Relaxed structures: P-62m CaP(10-10) on Fd-3m Ge(110)

1 cell of CaP(10-10) on 2 of Ge(110), with [0001] along [001]; the film is strained by +4.9% and −0.8% in the plane and −1.4% along its normal. The learned potential PET-MAD placed the film on the substrate, for up to three pairs of terminations. DFT then relaxed up to 6 Å on each side of the interface, with the rest of the substrate held and the rest of the film rigid, and the same atoms of each slab alone.

The interface (24 Ca, 44 Ge, 4 H and 24 P atoms), relaxed in r2SCAN+rVV10:
96
Lattice="0 5.658 0 -8.0016 0 0 0 0 60.48" pbc="T T F"
H -7.991 1.942 6.707
H -3.99 1.942 6.707
H -6 5.136 6.703
H -1.999 5.136 6.703
Ge -7.998 2.852 7.949
Ge -3.997 2.852 7.949
Ge -5.997 4.229 7.948
Ge -1.997 4.229 7.948
Ge -5.998 0.001 9.92
Ge -1.997 0.001 9.92
Ge -7.998 1.418 9.919
Ge -3.997 1.418 9.919
Ge -8 2.829 11.922
Ge -3.999 2.829 11.922
Ge -5.999 4.246 11.922
Ge -1.998 4.246 11.922
Ge -6.001 0 13.923
Ge -2 0 13.923
Ge -4.001 1.415 13.923
Ge 0 1.415 13.923
Ge -4.001 2.829 15.923
Ge 0 2.829 15.923
Ge -6.001 4.244 15.923
Ge -2 4.244 15.923
Ge -6.001 0 17.924
Ge -2 0 17.924
Ge -4.001 1.415 17.924
Ge 0 1.415 17.924
Ge -4.001 2.829 19.924
Ge 0 2.829 19.924
Ge -6.001 4.244 19.924
Ge -2 4.244 19.924
Ge -6.001 0 21.925
Ge -2 0 21.925
Ge -4.001 1.415 21.925
Ge 0 1.415 21.925
Ge -0.019 2.847 23.894
Ge -5.986 4.22 23.92
Ge -2.012 4.257 23.929
Ge -3.979 2.809 23.953
Ge -6.016 0.069 25.85
Ge -0.04 1.415 25.855
Ge -3.96 1.38 25.973
Ge -1.99 5.554 26.006
Ge -5.99 4.331 27.826
Ge -4.005 2.932 27.912
Ge -0.001 2.563 27.972
Ge -1.872 4.284 28.149
P -5.165 5.485 29.942
Ca -2.198 1.086 29.954
P -4.928 2.014 30.025
Ca -7.625 3.997 30.259
Ca -3.899 3.898 32.107
Ca -6.701 1.117 32.19
P -1.161 2.82 32.26
P -1.185 5.101 32.288
Ca -2.454 1.116 34.226
P -5.16 2.27 34.322
P -5.15 5.614 34.318
Ca -7.72 3.946 34.535
Ca -3.733 3.941 36.377
P -1.158 2.267 36.523
P -1.141 5.621 36.522
Ca -6.434 1.118 36.669
Ca -2.693 1.099 38.691
P -5.141 2.806 38.691
Ca -7.979 3.941 38.692
P -5.188 5.066 38.692
Ca -6.433 1.117 40.716
P -1.158 2.268 40.859
P -1.141 5.622 40.862
Ca -3.734 3.942 41.006
Ca -7.734 3.941 42.89
P -5.159 2.267 43.037
P -5.142 5.621 43.035
Ca -2.433 1.118 43.182
Ca -6.694 1.099 45.205
P -1.14 2.806 45.204
Ca -3.978 3.941 45.205
P -1.187 5.066 45.205
Ca -2.433 1.117 47.229
P -5.159 2.268 47.372
P -5.141 5.622 47.375
Ca -7.734 3.942 47.519
Ca -3.733 3.941 49.403
P -1.158 2.267 49.55
P -1.141 5.621 49.548
Ca -6.452 1.114 49.679
Ca -2.738 1.112 51.634
Ca -0.016 3.943 51.713
P -5.194 2.809 51.8
P -5.189 5.079 51.806
Ca -6.672 1.115 53.611
P -1.198 0.002 53.771
P -1.201 2.212 53.781
Ca -3.348 3.938 53.81

The strained slab of P-62m CaP(10-10) alone (24 Ca and 24 P atoms), relaxed in r2SCAN+rVV10:
48
Lattice="0 5.658 0 -8.0016 0 0 0 0 38.4" pbc="T T F"
P -5.181 2.207 7.343
Ca -7.326 3.911 7.321
P -5.18 5.614 7.348
Ca -2.693 1.082 7.544
P -1.159 2.782 9.331
P -1.159 5.04 9.33
Ca -4.032 3.912 9.42
Ca -6.665 1.083 9.49
Ca -2.422 1.082 11.44
P -5.135 2.239 11.636
P -5.133 5.588 11.639
Ca -7.721 3.912 11.72
Ca -3.721 3.91 13.619
P -1.147 2.236 13.766
P -1.129 5.59 13.764
Ca -6.422 1.086 13.911
Ca -2.682 1.068 15.934
P -5.129 2.775 15.934
Ca -7.967 3.909 15.934
P -5.176 5.034 15.934
Ca -6.422 1.085 17.958
P -1.147 2.237 18.101
P -1.129 5.591 18.104
Ca -3.722 3.911 18.249
Ca -7.722 3.91 20.133
P -5.147 2.236 20.279
P -5.13 5.59 20.277
Ca -2.421 1.086 20.424
Ca -6.683 1.068 22.447
P -1.129 2.775 22.447
Ca -3.966 3.909 22.448
P -1.176 5.034 22.448
Ca -2.421 1.085 24.471
P -5.148 2.237 24.614
P -5.13 5.591 24.618
Ca -7.723 3.911 24.762
Ca -3.721 3.91 26.646
P -1.147 2.236 26.792
P -1.129 5.59 26.79
Ca -6.44 1.083 26.921
Ca -2.727 1.08 28.877
P -5.183 2.777 29.043
Ca -0.004 3.911 28.955
P -5.177 5.047 29.049
Ca -6.661 1.083 30.853
P -1.189 2.18 31.023
P -1.187 5.629 31.013
Ca -3.337 3.906 31.052
